Relaxed crystal structures

SnSi2O5 (Pnna), relaxed in HSE06:
{"group": "Pnna", "cell": {"a": 5.33, "b": 15.602, "c": 5.401}, "sites": [["Sn", "4c", 0.25, 0, 0.1809], ["Si", "8e", 0.8322, 0.1517, 0.3357], ["O", "8e", 0.8782, 0.0829, 0.1181], ["O", "8e", 0.5565, 0.1376, 0.4603], ["O", "4d", 0.8504, 0.25, 0.25]]}

HfSb2O5 (Pbcn), relaxed in HSE06:
{"group": "Pbcn", "cell": {"a": 7.453, "b": 10.829, "c": 6.26}, "sites": [["Hf", "4c", 0, 0.0638, 0.25], ["Sb", "8d", 0.3837, 0.1529, -0.0085], ["O", "4c", 0, 0.4361, 0.25], ["O", "8d", 0.1437, 0.0638, 0.954], ["O", "8d", 0.1763, 0.1993, 0.3216]]}

Sb2SiO5 (Cmc21), relaxed in HSE06:
{"group": "Cmc2_1", "cell": {"a": 21.077, "b": 6.195, "c": 4.985}, "sites": [["Sb", "8b", 0.1532, 0.3026, 0.933], ["Si", "4a", 0, 0.1504, -0.0177], ["O", "4a", 0, 0.0577, 0.2855], ["O", "8b", 0.0618, 0.2985, 0.9325], ["O", "8b", 0.1623, 0.5992, 0.0623]]}

SnSi2O5 (P21/c), relaxed in r2SCAN:
{"group": "P2_1/n", "cell": {"a": 5.347, "b": 15.847, "c": 5.323, "beta": 87.03}, "sites": [["Sn", "4e", 0.26, 0.0246, 0.1488], ["Si", "4e", 0.822, 0.1438, 0.3325], ["Si", "4e", 0.6893, 0.829, 0.3419], ["O", "4e", 0.8688, 0.0575, 0.1673], ["O", "4e", 0.6898, 0.8697, 0.0695], ["O", "4e", 0.5533, 0.1376, 0.4856], ["O", "4e", 0.9417, 0.856, 0.4852], ["O", "4e", 0.8262, 0.227, 0.1594]]}

SnSi2O5 (P21/c), relaxed in HSE06:
{"group": "P2_1/n", "cell": {"a": 5.179, "b": 14.08, "c": 8.693, "beta": 91.04}, "sites": [["Sn", "4e", -0.0309, 0.0156, 0.8022], ["Si", "4e", 0.8131, 0.191, 0.0512], ["Si", "4e", 0.2944, 0.2146, 0.8699], ["O", "4e", 0.8542, 0.077, 0.0243], ["O", "4e", 0.2695, 0.1086, 0.8056], ["O", "4e", 0.0333, 0.2471, 0.9576], ["O", "4e", 0.533, 0.2255, 0.9919], ["O", "4e", 0.843, 0.2087, 0.2338]]}

PbSi2O5 (Pnma), relaxed in r2SCAN:
{"group": "Pnma", "cell": {"a": 13.666, "b": 7.645, "c": 4.828}, "sites": [["Pb", "4c", 0.0365, 0.75, 0.1668], ["Si", "8d", 0.1855, 0.0458, 0.9391], ["O", "4c", 0.1585, 0.25, 1.0087], ["O", "8d", 0.2233, 0.9522, 0.2232], ["O", "8d", 0.0887, 0.9492, 0.8401]]}

PbSi2O5 (P21/c), relaxed in HSE06:
{"group": "P2_1/c", "cell": {"a": 7.621, "b": 4.902, "c": 14.394, "beta": 76.07}, "sites": [["Pb", "4e", 0.7854, 0.2011, 0.0181], ["Si", "4e", 0.072, 0.129, 0.1896], ["Si", "4e", 0.4774, -0.039, 0.1886], ["O", "4e", 0.2825, 0.0424, 0.169], ["O", "4e", 1.0458, 0.4448, 0.2235], ["O", "4e", 0.5615, 0.233, 0.2272], ["O", "4e", 1.017, 1.0852, 0.0895], ["O", "4e", 0.6147, 0.8673, 0.092]]}

SnSi2O5 (P21/c), relaxed in r2SCAN:
{"group": "P2_1/c", "cell": {"a": 7.546, "b": 4.964, "c": 14.078, "beta": 75.09}, "sites": [["Sn", "4e", 0.814, 0.2191, 0.0187], ["Si", "4e", 0.079, 0.1351, 0.1888], ["Si", "4e", 0.4871, 0.9863, 0.1862], ["O", "4e", 0.2971, 0.0922, 0.1649], ["O", "4e", 0.0242, 0.4437, 0.22], ["O", "4e", 0.5663, 0.2237, 0.2439], ["O", "4e", 0.0216, 0.0634, 0.0882], ["O", "4e", 0.6391, 0.923, 0.0867]]}

PbSi2O5 (Pnna), relaxed in HSE06:
{"group": "Pnna", "cell": {"a": 5.252, "b": 15.801, "c": 5.601}, "sites": [["Pb", "4c", 0.25, 0, 0.1923], ["Si", "8e", 0.8132, 0.1532, 0.3356], ["O", "8e", 0.8588, 0.0849, 0.1307], ["O", "8e", 0.5345, 0.138, 0.4603], ["O", "4d", 0.8311, 0.25, 0.25]]}

PbSi2O5 (P21/c), relaxed in HSE06:
{"group": "P2_1/n", "cell": {"a": 5.238, "b": 15.777, "c": 5.584, "beta": 90.3}, "sites": [["Pb", "4e", 0.2605, 0.0081, 0.1907], ["Si", "4e", 0.8096, 0.1477, 0.3408], ["Si", "4e", 0.6878, 0.8397, 0.3297], ["O", "4e", 0.8491, 0.0697, 0.1602], ["O", "4e", 0.6403, 0.8974, 0.1014], ["O", "4e", 0.5317, 0.1378, 0.4694], ["O", "4e", 0.9651, 0.861, 0.4547], ["O", "4e", 0.8285, 0.239, 0.2158]]}

PbGe2O5 (P21/c), relaxed in HSE06:
{"group": "P2_1/c", "cell": {"a": 7.896, "b": 5.038, "c": 14.875, "beta": 75.21}, "sites": [["Pb", "4e", 0.7886, 0.1893, 0.014], ["Ge", "4e", 0.0698, 0.1557, 0.1866], ["Ge", "4e", 0.4816, 0.9682, 0.1859], ["O", "4e", 0.2884, 0.054, 0.1549], ["O", "4e", 0.0526, 0.4951, 0.2131], ["O", "4e", 0.5774, 0.2599, 0.2173], ["O", "4e", 0.0108, 0.0927, 0.0847], ["O", "4e", 0.6311, 0.8561, 0.089]]}
